Relaxed point defects in HfS2 (R-3m)

Each is one defect in a periodic cell, named by the atoms that it adds and removes. Nearby atoms may have rearranged, and its site needn't be the most stable one. Unless it was free, the lattice is the bulk crystal's, which may come from another functional.

One S vacancy (Hf16S31, charge +2), relaxed in r2SCAN+rVV10:
47
Lattice="7.2666 -4.1954 -6.0068 0 8.3908 -6.0068 7.2666 4.1954 6.0068" pbc="T T T"
S 7.269 -2.089 -7.494
S 1.822 7.332 -7.499
S 12.715 7.331 -7.5
S 5.532 1.093 -7.387
S 9.006 1.094 -7.388
S 3.713 4.235 -7.393
S 10.824 4.234 -7.394
S 5.445 7.246 -7.396
S 9.091 7.246 -7.398
Hf 3.636 2.096 -5.989
Hf 10.901 2.095 -5.989
Hf 7.269 8.387 -6.007
Hf 7.27 1.836 -5.756
Hf 5.222 5.371 -5.766
Hf 9.318 5.374 -5.766
S 5.503 3.179 -4.591
S 9.037 3.18 -4.591
S 7.269 6.226 -4.61
S 7.269 -0.151 -4.482
S 3.505 6.373 -4.491
S 11.034 6.372 -4.485
S 3.651 2.108 -1.497
S 10.885 2.105 -1.494
S 7.266 8.368 -1.49
S 7.268 2.075 -1.444
S 5.433 5.253 -1.439
S 9.103 5.255 -1.438
Hf 10.926 0.048 -0.077
Hf 3.61 0.054 -0.078
Hf 1.856 3.104 -0.069
Hf 12.682 3.103 -0.069
Hf 5.506 9.434 -0.066
Hf 9.028 9.433 -0.066
Hf 5.469 3.156 -0.005
Hf 9.066 3.157 -0.005
Hf 7.267 6.275 -0.003
S 1.81 1.045 1.385
S 5.435 1.042 1.399
S 9.105 1.042 1.398
S 12.725 1.044 1.386
S 3.621 4.181 1.409
S 7.268 4.197 1.429
S 10.917 4.181 1.407
S 5.455 7.366 1.408
S 9.081 7.364 1.408
S 7.268 10.5 1.385
Hf 7.267 4.198 5.917

One Hf vacancy (Hf15S32, charge -4), relaxed in r2SCAN+rVV10:
47
Lattice="7.2666 -4.1954 -6.0068 0 8.3908 -6.0068 7.2666 4.1954 6.0068" pbc="T T T"
S 7.269 -1.982 -7.471
S 7.268 4.186 -7.459
S 1.917 7.291 -7.482
S 12.619 7.29 -7.486
S 5.434 1.045 -7.431
S 9.101 1.046 -7.43
S 3.633 4.174 -7.431
S 10.902 4.173 -7.435
S 5.462 7.352 -7.431
S 9.074 7.352 -7.434
Hf 7.266 2.062 -6.066
Hf 5.424 5.26 -6.058
Hf 9.116 5.259 -6.062
Hf 5.526 -1.184 -6.004
Hf 9.007 -1.182 -6.001
S 7.266 0.02 -4.569
S 5.468 3.157 -4.603
S 9.068 3.157 -4.604
S 3.654 6.283 -4.575
S 7.27 6.278 -4.602
S 10.882 6.286 -4.577
S 3.654 2.109 -1.438
S 7.266 2.116 -1.413
S 10.88 2.11 -1.444
S 5.468 5.233 -1.417
S 9.066 5.233 -1.417
S 7.267 8.367 -1.447
Hf 3.488 0.001 -0.005
Hf 7.268 0.001 -0.005
Hf 11.047 -0.001 -0.011
Hf 5.421 3.137 0.047
Hf 9.114 3.134 0.043
Hf 3.635 6.292 -0.006
Hf 7.267 6.324 0.048
Hf 10.9 6.291 -0.005
Hf 5.528 9.575 -0.016
Hf 9.009 9.576 -0.015
S 5.461 1.041 1.415
S 9.076 1.04 1.413
S 3.632 4.217 1.42
S 7.27 4.203 1.445
S 10.903 4.214 1.417
S 5.436 7.348 1.411
S 9.1 7.346 1.411
S 1.915 1.1 1.463
S 12.62 1.099 1.46
S 7.266 10.376 1.454

One interstitial S atom (Hf16S33, charge -2), loosely relaxed in r2SCAN+rVV10:
49
Lattice="7.2666 -4.1954 -6.0068 0 8.3908 -6.0068 7.2666 4.1954 6.0068" pbc="T T T"
S 8.65 4.989 -10.525
S 5.44 1.049 -7.461
S 3.631 4.179 -7.462
S 7.222 4.167 -7.509
S 7.369 -1.993 -7.398
S 9.043 0.902 -7.406
S 1.958 7.371 -7.409
S 5.308 7.369 -7.41
Hf 9.07 5.239 -6.115
Hf 7.289 2.087 -6.049
Hf 5.449 5.261 -6.04
Hf 9.199 -1.108 -5.583
Hf 3.634 8.513 -5.61
S 9.102 3.192 -4.712
S 7.311 6.285 -4.711
S 10.9 6.3 -4.7
S 5.458 3.15 -4.609
S 7.194 0.047 -4.516
S 10.903 0.509 -4.53
S 3.633 6.209 -4.516
S 5.888 9.185 -4.526
S 9.132 -1.078 -1.579
S 3.635 8.453 -1.581
S 10.898 2.158 -1.5
S 9.092 5.246 -1.458
S 7.31 8.36 -1.501
S 7.167 2.207 -1.4
S 5.493 5.099 -1.404
S 3.632 2.102 -1.237
Hf 7.276 -0.001 -0.299
Hf 3.636 6.314 -0.306
Hf 10.9 0.009 -0.123
Hf 5.465 9.434 -0.105
Hf 9.064 3.136 -0.026
Hf 12.734 3.133 -0.027
Hf 7.245 6.28 -0.043
Hf 10.897 6.288 -0.001
Hf 9.082 9.46 -0.034
Hf 5.338 3.089 0.416
S 9.12 1.02 1.301
S 12.679 1.018 1.304
S 5.436 7.386 1.297
S 7.222 10.478 1.304
S 10.899 4.19 1.409
S 9.073 7.347 1.399
S 7.338 4.242 1.492
S 3.638 2.091 1.976
S 5.405 3.118 4.432
Hf 7.258 4.19 5.719

One interstitial S atom (Hf16S33, charge -1, atomic moments summing to 0.7 μB), relaxed in r2SCAN+rVV10:
49
Lattice="7.2666 -4.1954 -6.0068 0 8.3908 -6.0068 7.2666 4.1954 6.0068" pbc="T T T"
S 8.666 5.071 -10.521
S 5.442 1.058 -7.46
S 3.631 4.19 -7.453
S 7.24 4.181 -7.489
S 10.901 4.253 -7.54
S 7.361 -1.997 -7.418
S 9.054 0.926 -7.41
S 1.932 7.365 -7.431
S 5.332 7.364 -7.432
Hf 9.079 5.228 -6.066
Hf 3.632 2.097 -6
Hf 7.275 2.091 -6.042
Hf 5.451 5.26 -6.036
Hf 9.183 -1.103 -5.675
Hf 3.634 8.459 -5.73
S 9.09 3.187 -4.675
S 7.304 6.325 -4.695
S 10.899 6.318 -4.669
S 5.458 3.161 -4.599
S 7.213 0.037 -4.536
S 10.899 0.429 -4.525
S 3.635 6.241 -4.522
S 5.871 9.266 -4.514
S 9.128 -1.072 -1.581
S 10.898 2.15 -1.502
S 9.091 5.255 -1.454
S 7.292 8.375 -1.478
S 7.172 2.2 -1.413
S 5.48 5.122 -1.404
S 3.634 2.103 -1.287
Hf 7.299 -0.014 -0.29
Hf 3.633 6.312 -0.25
Hf 10.902 0.012 -0.113
Hf 5.455 9.426 -0.055
Hf 9.07 3.144 -0.032
Hf 12.728 3.14 -0.034
Hf 7.259 6.284 -0.034
Hf 9.082 9.456 -0.028
Hf 5.353 3.095 0.331
S 9.112 1.021 1.306
S 12.688 1.021 1.309
S 5.444 7.381 1.333
S 7.23 10.519 1.316
S 10.9 4.192 1.409
S 9.075 7.357 1.41
S 7.32 4.231 1.476
S 3.647 1.86 1.966
S 5.408 3.123 4.43
Hf 7.235 4.181 5.723

One interstitial Hf atom (Hf17S32, charge +4), relaxed in r2SCAN+rVV10:
49
Lattice="7.2666 -4.1954 -6.0068 0 8.3908 -6.0068 7.2666 4.1954 6.0068" pbc="T T T"
S 5.457 1.048 -7.451
S 9.122 1.091 -7.468
S 10.903 4.264 -7.465
S 5.51 7.346 -7.468
S 9.147 7.307 -7.462
S 12.66 7.305 -7.467
S 3.635 4.196 -7.45
S 7.31 4.217 -7.403
Hf 3.637 2.099 -6.007
Hf 7.23 2.101 -6.006
Hf 1.836 5.212 -6.008
Hf 5.432 5.212 -6.007
Hf 9.021 5.208 -5.831
Hf 12.784 5.208 -5.83
Hf 10.904 8.459 -5.829
S 5.512 -3.151 -4.55
S 7.31 -0.02 -4.618
S 5.455 3.151 -4.563
S 3.635 6.34 -4.617
S 9.125 3.107 -4.548
S 0.022 6.349 -4.549
S 7.25 6.348 -4.549
S 10.904 6.297 -4.528
S 7.289 2.043 -1.462
S 14.516 2.043 -1.463
S 3.636 2.094 -1.485
S 5.416 5.286 -1.464
S 9.027 11.541 -1.463
S 10.9 2.048 -1.396
S 9.082 5.243 -1.444
S 7.228 8.412 -1.399
Hf 3.633 -0.07 -0.183
Hf 1.756 3.182 -0.183
Hf 5.516 3.185 -0.183
Hf 7.264 0.002 0.001
Hf 9.105 3.181 -0.004
Hf 12.698 3.179 -0.007
Hf 3.637 6.292 -0.001
Hf 7.307 6.296 -0.004
S 7.229 4.179 1.389
S 10.904 4.196 1.439
S 9.082 7.346 1.441
S 9.031 1.043 1.456
S 1.88 1.086 1.452
S 5.39 1.088 1.452
S 3.636 4.127 1.453
S 5.417 7.304 1.459
Hf 3.633 2.098 3.004
Hf 7.266 4.194 6.002

One interstitial Hf atom (Hf17S32, charge +3, atomic moments summing to 0.6 μB), relaxed in r2SCAN+rVV10:
49
Lattice="7.2666 -4.1954 -6.0068 0 8.3908 -6.0068 7.2666 4.1954 6.0068" pbc="T T T"
S 9.121 1.082 -7.461
S 3.635 4.192 -7.454
S 10.903 4.255 -7.473
S 1.796 7.341 -7.46
S 5.475 7.341 -7.459
S 9.108 7.292 -7.484
S 12.696 7.294 -7.482
S 5.454 1.042 -7.446
S 7.303 4.208 -7.409
Hf 7.222 2.097 -6.008
Hf 1.841 5.236 -6.027
Hf 5.43 5.236 -6.026
Hf 9.019 5.216 -5.851
Hf 12.786 5.216 -5.851
Hf 10.899 8.437 -5.919
S 7.303 -0.012 -4.607
S 9.123 3.114 -4.558
S 5.454 3.154 -4.573
S 3.635 6.322 -4.587
S 10.903 6.307 -4.555
S 0.019 6.342 -4.549
S 7.254 6.343 -4.549
S 3.637 2.087 -1.455
S 7.284 2.051 -1.463
S 14.52 2.051 -1.462
S 5.417 5.278 -1.457
S 10.901 2.071 -1.424
S 9.082 5.237 -1.441
S 7.234 8.402 -1.403
Hf 1.752 3.177 -0.159
Hf 5.521 3.179 -0.16
Hf 3.636 -0.045 -0.094
Hf 0.003 0 -0.003
Hf 7.27 0.002 -0.002
Hf 9.107 3.158 0.015
Hf 12.697 3.156 0.015
Hf 3.637 6.292 -0.002
Hf 7.315 6.291 -0.004
Hf 10.901 6.292 -0.003
S 12.742 1.05 1.445
S 9.064 1.053 1.449
S 7.236 4.184 1.401
S 10.903 4.198 1.444
S 5.418 7.31 1.45
S 9.081 7.35 1.433
S 1.841 1.099 1.471
S 5.43 1.1 1.469
S 3.636 4.136 1.463
Hf 3.636 2.098 3.002

S in place of one Hf atom (Hf15S33, charge -2), loosely relaxed in r2SCAN+rVV10:
48
Lattice="7.2666 -4.1954 -6.0068 0 8.3908 -6.0068 7.2666 4.1954 6.0068" pbc="T T T"
S 7.272 1.689 -10.164
S 7.271 -1.686 -7.619
S 5.399 7.353 -7.475
S 9.135 7.351 -7.482
S 5.427 1.136 -7.425
S 9.113 1.135 -7.418
S 7.27 4.237 -7.434
S 3.558 4.241 -7.345
S 10.983 4.241 -7.349
Hf 5.53 -1.083 -6.076
Hf 9.01 -1.086 -6.068
Hf 3.654 2.107 -5.996
Hf 7.268 2.125 -6.016
Hf 10.888 2.111 -5.994
Hf 5.42 5.283 -6.026
Hf 9.125 5.285 -6.03
Hf 1.731 5.246 -5.721
Hf 12.82 5.262 -5.736
S 7.269 0.041 -4.579
S 5.461 3.2 -4.57
S 9.078 3.201 -4.573
S 7.272 6.348 -4.617
S 3.664 6.353 -4.527
S 10.881 6.357 -4.532
S 3.648 2.106 -1.47
S 7.264 2.13 -1.465
S 10.889 2.11 -1.475
S 5.514 11.414 -1.478
S 9.015 11.406 -1.465
S 5.468 5.27 -1.423
S 9.071 5.268 -1.422
S 7.273 8.422 -1.296
Hf 7.27 0.005 -0.104
Hf 3.547 0.059 0.023
Hf 10.978 0.06 0.019
Hf 5.422 3.157 -0.008
Hf 9.112 3.154 -0.013
Hf 7.267 6.279 0.052
S 1.799 1.05 1.315
S 12.728 1.054 1.309
S 5.464 1.046 1.378
S 9.072 1.049 1.38
S 3.632 4.195 1.41
S 7.269 4.163 1.437
S 10.905 4.192 1.404
S 9.11 7.248 1.501
S 5.433 7.259 1.495
S 7.264 3.833 5.423

S in place of one Hf atom (Hf15S33, charge -1, atomic moments summing to 0.7 μB), loosely relaxed in r2SCAN+rVV10:
48
Lattice="7.2666 -4.1954 -6.0068 0 8.3908 -6.0068 7.2666 4.1954 6.0068" pbc="T T T"
S 7.268 1.934 -10.38
S 7.27 -1.892 -7.544
S 7.268 4.231 -7.46
S 5.378 7.37 -7.461
S 9.156 7.369 -7.463
S 5.443 1.075 -7.448
S 9.095 1.073 -7.446
S 3.555 4.244 -7.388
S 10.983 4.244 -7.392
Hf 5.494 -1.1 -6.006
Hf 9.046 -1.102 -6.003
Hf 7.269 2.119 -6.042
Hf 5.427 5.275 -6.045
Hf 9.113 5.274 -6.049
Hf 1.761 5.195 -5.768
Hf 12.777 5.195 -5.772
S 7.27 0.043 -4.584
S 5.451 3.18 -4.608
S 9.086 3.18 -4.608
S 7.271 6.329 -4.63
S 3.663 6.321 -4.539
S 10.876 6.321 -4.542
S 7.267 2.114 -1.476
S 5.463 5.251 -1.451
S 9.074 5.252 -1.453
S 3.636 2.086 -1.444
S 10.902 2.088 -1.447
S 5.6 11.522 -1.398
S 8.942 11.521 -1.395
S 7.27 8.408 -1.327
Hf 7.268 -0.008 -0.1
Hf 5.438 3.15 -0.026
Hf 9.099 3.151 -0.03
Hf 3.613 6.286 -0.032
Hf 7.269 6.269 0.008
Hf 10.923 6.284 -0.032
Hf 3.588 0.069 0.092
Hf 10.95 0.068 0.087
S 1.836 1.074 1.405
S 5.489 1.062 1.407
S 9.05 1.064 1.403
S 12.699 1.076 1.401
S 3.649 4.216 1.404
S 7.269 4.169 1.417
S 10.888 4.214 1.402
S 5.442 7.249 1.482
S 9.097 7.248 1.483
S 7.271 4.005 5.564

Hf in place of one S atom (Hf17S31, charge +2, atomic moments summing to 1.2 μB), loosely relaxed in r2SCAN+rVV10:
48
Lattice="7.2666 -4.1954 -6.0068 0 8.3908 -6.0068 7.2666 4.1954 6.0068" pbc="T T T"
S 7.268 2.196 -10.511
Hf 7.271 4.267 -9.08
S 7.266 -2.065 -7.479
S 1.847 7.298 -7.51
S 12.685 7.298 -7.507
S 5.451 1.093 -7.444
S 9.082 1.092 -7.446
S 3.712 4.186 -7.42
S 10.823 4.185 -7.421
S 5.495 7.269 -7.431
S 9.04 7.271 -7.431
Hf 7.266 2.084 -5.963
Hf 1.879 5.224 -6.046
Hf 12.655 5.224 -6.042
Hf 7.268 8.407 -5.96
Hf 3.618 2.093 -5.942
Hf 10.917 2.091 -5.943
Hf 5.438 5.269 -5.876
Hf 9.095 5.268 -5.881
S 7.269 0.019 -4.584
S 5.488 3.151 -4.551
S 9.048 3.151 -4.554
S 3.622 6.299 -4.557
S 10.911 6.298 -4.555
S 7.268 6.292 -4.514
S 1.776 9.384 -4.528
S 12.76 9.383 -4.526
S 3.618 2.08 -1.411
S 7.267 2.087 -1.412
S 10.917 2.08 -1.408
S 5.437 5.247 -1.398
S 9.096 5.246 -1.393
S 7.266 8.415 -1.395
Hf 3.684 -0.031 -0.06
Hf 10.85 -0.031 -0.055
Hf 1.824 3.223 -0.058
Hf 12.71 3.224 -0.056
Hf 5.462 3.147 0.025
Hf 9.072 3.143 0.03
Hf 7.265 6.289 0.02
S 5.415 1.033 1.436
S 9.117 1.03 1.441
S 9.086 7.38 1.449
S 3.596 4.176 1.452
S 7.266 4.198 1.46
S 10.937 4.177 1.454
S 5.446 7.38 1.451
Hf 7.267 4.186 5.758

Hf in place of one S atom (Hf17S31, charge +4), loosely relaxed in r2SCAN+rVV10:
48
Lattice="7.2666 -4.1954 -6.0068 0 8.3908 -6.0068 7.2666 4.1954 6.0068" pbc="T T T"
S 7.268 2.204 -10.579
S 5.557 5.183 -10.547
S 8.977 5.182 -10.548
Hf 7.268 4.185 -9.139
S 7.267 -2.028 -7.514
S 1.877 7.309 -7.52
S 12.656 7.308 -7.516
S 5.503 1.154 -7.408
S 9.031 1.154 -7.409
S 3.753 4.178 -7.411
S 10.783 4.178 -7.412
S 5.515 7.248 -7.405
S 9.02 7.249 -7.406
Hf 3.612 2.089 -5.924
Hf 10.922 2.089 -5.924
Hf 7.267 8.413 -5.922
Hf 7.267 2.085 -5.806
Hf 5.433 5.257 -5.81
Hf 9.099 5.255 -5.815
S 7.268 -0.033 -4.561
S 3.594 6.307 -4.566
S 10.938 6.304 -4.565
S 5.456 3.155 -4.477
S 9.08 3.156 -4.479
S 7.268 6.286 -4.484
S 3.593 2.074 -1.416
S 7.266 2.067 -1.399
S 10.941 2.074 -1.412
S 5.424 5.255 -1.404
S 9.108 5.255 -1.402
S 7.266 8.422 -1.42
Hf 3.732 -0.035 -0.085
Hf 10.802 -0.036 -0.081
Hf 1.832 3.26 -0.083
Hf 12.703 3.261 -0.083
Hf 5.365 9.379 -0.083
Hf 9.169 9.379 -0.088
Hf 5.461 3.158 0.003
Hf 9.071 3.157 0.005
Hf 7.266 6.284 0.005
S 5.397 1.033 1.443
S 9.137 1.032 1.445
S 3.592 4.166 1.446
S 7.266 4.196 1.445
S 10.942 4.165 1.446
S 5.458 7.395 1.444
S 9.076 7.396 1.441
Hf 7.268 4.198 5.608

Hf in place of one S atom (Hf17S31, charge +6), loosely relaxed in r2SCAN+rVV10:
48
Lattice="7.2666 -4.1954 -6.0068 0 8.3908 -6.0068 7.2666 4.1954 6.0068" pbc="T T T"
Hf 7.273 4.2 -9.45
S 5.601 1.277 -7.28
S 8.932 1.279 -7.281
S 3.907 4.21 -7.288
S 10.626 4.211 -7.286
S 5.571 7.095 -7.292
S 8.965 7.095 -7.289
Hf 3.617 2.089 -5.82
Hf 10.917 2.088 -5.82
Hf 7.266 8.408 -5.837
Hf 5.26 5.352 -5.457
Hf 9.273 5.351 -5.455
Hf 7.267 1.878 -5.449
S 7.269 -0.282 -4.489
S 3.395 6.436 -4.491
S 11.139 6.433 -4.488
S 9.084 3.15 -4.33
S 5.451 3.151 -4.331
S 7.266 6.293 -4.344
S 3.619 2.089 -1.517
S 10.914 2.088 -1.512
S 7.266 8.406 -1.502
S 7.267 2.009 -1.391
S 5.376 5.293 -1.379
S 9.156 5.293 -1.378
Hf 3.74 -0.021 -0.205
Hf 10.796 -0.021 -0.199
Hf 1.849 3.248 -0.199
Hf 12.685 3.247 -0.195
Hf 5.376 9.363 -0.193
Hf 9.159 9.363 -0.196
Hf 5.466 3.155 -0.033
Hf 9.066 3.155 -0.032
Hf 7.266 6.281 -0.009
S 1.717 0.988 1.262
S 12.823 0.985 1.268
S 7.268 10.619 1.254
S 5.333 1.032 1.41
S 9.199 1.031 1.412
S 3.561 4.102 1.416
S 10.972 4.102 1.417
S 7.266 4.192 1.41
S 5.488 7.46 1.426
S 9.045 7.461 1.424
S 5.341 3.083 4.363
S 9.192 3.084 4.36
S 7.266 6.41 4.363
Hf 7.267 4.192 5.34

Hf in place of one S atom (Hf17S31, charge -2), loosely relaxed in r2SCAN+rVV10:
48
Lattice="7.2666 -4.1954 -6.0068 0 8.3908 -6.0068 7.2666 4.1954 6.0068" pbc="T T T"
S 7.287 2.166 -10.423
S 5.494 5.195 -10.414
Hf 7.391 4.287 -8.973
S 9.106 1.059 -7.482
S 10.907 4.165 -7.475
S 9.081 7.345 -7.492
S 12.696 7.303 -7.469
S 7.269 -2.103 -7.438
S 3.63 4.168 -7.431
S 1.803 7.313 -7.447
Hf 9.068 -0.991 -6.063
Hf 5.433 5.257 -6.054
Hf 9.061 5.26 -6.064
Hf 5.459 -1.047 -5.97
Hf 7.266 2.055 -6.049
Hf 1.827 5.245 -5.979
Hf 12.637 5.255 -5.977
Hf 3.668 8.353 -6.048
Hf 10.92 8.355 -5.977
Hf 3.638 2.068 -5.948
S 9.045 3.174 -4.658
S 7.278 0.052 -4.578
S 5.487 3.179 -4.626
S 3.683 6.304 -4.588
S 7.261 6.281 -4.616
S 10.836 6.273 -4.559
S 3.648 0.003 -4.512
S 12.687 3.159 -4.523
S 1.825 9.413 -4.513
S 5.459 -1.044 -1.505
S 12.678 5.231 -1.454
S 3.636 2.088 -1.422
S 7.277 2.116 -1.422
S 10.893 2.08 -1.365
S 5.469 5.237 -1.421
S 9.079 5.232 -1.376
S 7.259 8.417 -1.375
Hf 7.286 -0.003 -0.019
Hf 5.441 3.138 0.034
Hf 3.656 6.306 -0.001
Hf 7.26 6.312 0.037
Hf 9.094 3.136 0.056
S 5.452 1.03 1.423
S 3.618 4.205 1.438
S 9.077 1.03 1.459
S 7.248 4.205 1.466
S 9.074 7.366 1.465
Hf 7.203 4.19 5.931

Hf in place of one S atom (Hf17S31, charge +3, atomic moments summing to 0.6 μB), loosely relaxed in r2SCAN+rVV10:
48
Lattice="7.2666 -4.1954 -6.0068 0 8.3908 -6.0068 7.2666 4.1954 6.0068" pbc="T T T"
S 7.269 2.201 -10.553
S 5.551 5.177 -10.555
S 8.984 5.176 -10.554
Hf 7.267 4.194 -9.049
S 7.267 -2.041 -7.508
S 1.879 7.309 -7.504
S 12.654 7.309 -7.505
S 5.46 1.111 -7.44
S 9.073 1.111 -7.441
S 3.734 4.186 -7.421
S 10.804 4.185 -7.422
S 5.509 7.271 -7.413
S 9.025 7.274 -7.415
Hf 5.444 -0.948 -6.064
Hf 9.091 -0.949 -6.065
Hf 3.618 2.088 -5.933
Hf 7.266 2.087 -5.933
Hf 10.916 2.089 -5.932
Hf 9.095 5.26 -5.854
Hf 7.267 8.42 -5.941
Hf 5.438 5.261 -5.844
S 7.269 0.002 -4.57
S 3.601 6.3 -4.558
S 10.931 6.299 -4.56
S 5.477 3.146 -4.525
S 9.057 3.148 -4.528
S 7.269 6.294 -4.502
S 3.598 2.076 -1.408
S 7.266 2.084 -1.402
S 10.935 2.077 -1.407
S 5.436 5.248 -1.396
S 9.097 5.247 -1.397
S 7.266 8.422 -1.414
Hf 3.721 -0.028 -0.062
Hf 10.814 -0.029 -0.061
Hf 5.379 9.392 -0.057
Hf 9.155 9.39 -0.06
Hf 5.457 3.151 0.017
Hf 9.076 3.151 0.018
Hf 7.268 6.293 0.016
S 5.451 7.383 1.449
S 9.084 7.383 1.45
S 5.412 1.036 1.454
S 9.123 1.036 1.455
S 3.602 4.174 1.455
S 7.267 4.2 1.451
S 10.93 4.174 1.455
Hf 7.266 4.196 5.645

Hf in place of one S atom (Hf17S31, charge +1, atomic moments summing to 0.6 μB), loosely relaxed in r2SCAN+rVV10:
48
Lattice="7.2666 -4.1954 -6.0068 0 8.3908 -6.0068 7.2666 4.1954 6.0068" pbc="T T T"
S 7.267 2.174 -10.505
Hf 7.276 4.269 -9.088
S 7.266 -2.074 -7.47
S 5.448 1.085 -7.444
S 9.086 1.086 -7.447
S 3.703 4.177 -7.43
S 10.83 4.178 -7.431
S 5.488 7.28 -7.443
S 9.048 7.28 -7.442
Hf 1.87 5.24 -6.055
Hf 12.663 5.24 -6.05
Hf 7.266 2.074 -5.976
Hf 7.269 8.405 -5.972
Hf 3.615 2.09 -5.943
Hf 10.919 2.09 -5.944
Hf 5.433 5.276 -5.915
Hf 9.102 5.277 -5.917
S 7.269 0.022 -4.578
S 5.491 3.16 -4.571
S 9.045 3.16 -4.573
S 3.628 6.291 -4.56
S 10.906 6.29 -4.555
S 3.672 -0.008 -4.545
S 7.268 6.285 -4.536
S 1.798 9.387 -4.525
S 12.742 9.386 -4.52
S 5.432 11.496 -1.5
S 9.099 11.498 -1.503
S 3.632 2.082 -1.413
S 7.267 2.096 -1.402
S 10.902 2.081 -1.407
S 5.442 5.242 -1.392
S 9.091 5.239 -1.385
S 7.265 8.405 -1.408
Hf 3.665 -0.029 -0.053
Hf 1.821 3.207 -0.058
Hf 12.713 3.205 -0.051
Hf 10.871 -0.029 -0.044
Hf 5.455 3.143 0.049
Hf 7.265 6.294 0.027
Hf 9.078 3.138 0.056
S 5.423 1.033 1.44
S 9.109 1.029 1.448
S 5.445 7.381 1.449
S 9.086 7.382 1.447
S 3.593 4.186 1.459
S 7.265 4.205 1.474
Hf 7.264 4.196 5.835

Hf in place of one S atom (Hf17S31, charge +5, atomic moments summing to 0.5 μB), loosely relaxed in r2SCAN+rVV10:
48
Lattice="7.2666 -4.1954 -6.0068 0 8.3908 -6.0068 7.2666 4.1954 6.0068" pbc="T T T"
Hf 7.268 4.194 -9.264
S 5.541 1.194 -7.36
S 8.993 1.194 -7.36
S 3.808 4.195 -7.365
S 10.727 4.195 -7.366
S 5.53 7.192 -7.362
S 9.004 7.193 -7.363
Hf 3.611 2.087 -5.883
Hf 10.923 2.087 -5.884
Hf 7.266 8.415 -5.892
Hf 7.267 1.969 -5.655
Hf 5.335 5.31 -5.66
Hf 9.198 5.31 -5.663
S 7.268 -0.14 -4.518
S 3.509 6.362 -4.52
S 11.025 6.36 -4.519
S 5.457 3.155 -4.428
S 9.079 3.156 -4.429
S 7.268 6.285 -4.439
S 1.896 -1.094 -1.568
S 0 2.183 -1.562
S 3.608 2.082 -1.462
S 10.926 2.082 -1.46
S 7.266 8.417 -1.457
S 7.266 2.048 -1.399
S 5.41 5.269 -1.393
S 9.123 5.269 -1.392
Hf 3.729 -0.019 -0.132
Hf 10.805 -0.02 -0.13
Hf 1.846 3.243 -0.13
Hf 12.689 3.244 -0.129
Hf 5.379 9.371 -0.129
Hf 9.156 9.371 -0.132
Hf 5.468 3.157 -0.01
Hf 9.064 3.157 -0.009
Hf 7.266 6.282 0.004
S 1.713 0.987 1.384
S 5.371 1.033 1.432
S 9.162 1.032 1.433
S 12.822 0.987 1.385
S 3.581 4.139 1.434
S 10.953 4.139 1.434
S 7.266 4.197 1.433
S 5.47 7.422 1.438
S 9.063 7.423 1.437
S 7.268 10.607 1.368
S 5.372 3.101 4.441
Hf 7.268 4.193 5.495

Hf in place of one S atom (Hf17S31, charge -1, atomic moments summing to 0.7 μB), loosely relaxed in r2SCAN+rVV10:
48
Lattice="7.2666 -4.1954 -6.0068 0 8.3908 -6.0068 7.2666 4.1954 6.0068" pbc="T T T"
S 5.495 5.198 -10.472
S 9.054 5.201 -10.485
S 7.28 2.184 -10.442
Hf 7.295 4.263 -8.845
S 3.614 4.157 -7.451
S 1.825 7.307 -7.47
S 7.262 -2.089 -7.446
S 5.41 1.043 -7.448
S 12.702 7.31 -7.443
Hf 7.272 2.09 -6.072
Hf 9.047 5.247 -6.111
Hf 5.463 5.255 -6.086
Hf 5.47 -1.011 -5.99
Hf 9.067 -1.006 -6.022
Hf 3.62 2.092 -5.965
Hf 12.648 5.248 -5.99
Hf 1.868 5.253 -5.995
Hf 3.648 8.355 -6.02
Hf 10.883 8.352 -5.981
S 9.047 3.175 -4.652
S 7.277 0.064 -4.581
S 5.491 3.178 -4.642
S 3.686 6.289 -4.586
S 7.269 6.275 -4.622
S 10.838 6.27 -4.586
S 5.457 -1.028 -1.495
S 9.081 -1.018 -1.49
S 1.858 5.238 -1.472
S 3.668 8.347 -1.455
S 3.624 2.082 -1.404
S 7.272 2.115 -1.419
S 10.922 2.078 -1.37
S 5.462 5.234 -1.401
S 9.076 5.23 -1.386
S 7.267 8.421 -1.364
Hf 7.266 -0.001 -0.012
Hf 5.442 3.127 0.039
Hf 3.648 6.286 0.019
Hf 7.267 6.302 0.038
Hf 9.089 3.123 0.057
S 5.448 1.037 1.441
S 9.067 1.031 1.459
S 3.613 4.199 1.461
S 7.259 4.198 1.468
S 10.912 4.201 1.48
S 5.435 7.356 1.461
S 9.084 7.361 1.47
Hf 7.268 4.199 5.904
